Relaxed crystal structures

FeIr4Ga3 (R3), relaxed in r2SCAN:
{"group": "R3", "cell": {"a": 6.826, "c": 8.44}, "sites": [["Fe", "3a", 0, 0, 0.84], ["Ir", "3a", 0, 0, 0.1398], ["Ir", "9b", 0.3588, 0.4327, 0.2786], ["Ga", "9b", 0.9562, 0.2323, 0.3767]]}

FePt4Ga3 (R3), relaxed in r2SCAN:
{"group": "R3", "cell": {"a": 6.882, "c": 8.658}, "sites": [["Fe", "3a", 0, 0, 0.84], ["Pt", "3a", 0, 0, 0.1514], ["Pt", "9b", 0.3682, 0.4358, 0.2706], ["Ga", "9b", 0.958, 0.2367, 0.3777]]}
